Relaxed structures: Fm-3m CoSi2(111) on P-3m1 Li2CeN2(0001)

1 cell of CoSi2(111) on 1 of Li2CeN2(0001), with [01-1] along [11-20]; the film is strained by −4.9% and −4.9% in the plane and +4.6% along its normal. The learned potential PET-MAD placed the film on the substrate, for up to three pairs of terminations. DFT then relaxed up to 6 Å on each side of the interface, with the rest of the substrate held and the rest of the film rigid, and the same atoms of each slab alone.

The interface (5 Ce, 4 Co, 10 Li, 10 N and 8 Si atoms), relaxed in r2SCAN+rVV10:
37
Lattice="3.5693 0 0 -1.7847 3.0911 0 0 0 51.84" pbc="T T F"
Li 1.791 1.033 6.749
N 0.003 2.059 7.614
Ce 0.008 0.004 8.866
N 1.789 1.028 10.085
Li 0 2.059 11.003
Li 1.785 1.03 12.085
N 0 2.061 12.994
Ce 0 0 14.229
N 1.785 1.03 15.463
Li 0 2.061 16.372
Li 1.785 1.03 17.514
N 0 2.061 18.422
Ce 0 0 19.657
N 1.785 1.03 20.892
Li 0 2.061 21.801
Li 1.785 1.03 22.942
N 0 2.061 23.851
Ce 0 0 25.085
N 1.785 1.03 26.32
Li 0 2.061 27.229
Li 1.785 1.029 28.32
N 0.001 2.058 29.269
Ce 1.785 3.088 30.452
N 1.788 1.025 31.947
Li 0.003 2.056 32.467
Si 1.788 1.024 33.815
Co -0.005 2.059 34.858
Si 3.562 0 35.77
Si -0.011 2.063 37.17
Co 3.558 0.002 38.123
Si 1.771 1.034 39.058
Si 3.546 0.009 40.484
Co 1.76 1.038 41.366
Si -0.024 2.07 42.24
Si 1.761 1.035 43.672
Co -0.023 2.064 44.569
Si 3.544 0.003 45.289

The strained slab of Fm-3m CoSi2(111) alone (4 Co and 8 Si atoms), relaxed in r2SCAN+rVV10:
12
Lattice="3.5693 0 0 -1.7847 3.0911 0 0 0 25.6" pbc="T T F"
Si 1.805 1.007 7.111
Co 0.018 2.039 7.896
Si -1.77 3.071 8.815
Si 0.009 2.044 10.226
Co 1.794 3.074 11.148
Si 1.798 1.011 12.09
Si 1.78 3.082 13.511
Co 1.779 1.02 14.394
Si -0.005 2.053 15.267
Si 1.78 1.017 16.699
Co -0.004 2.047 17.597
Si 1.778 3.077 18.316
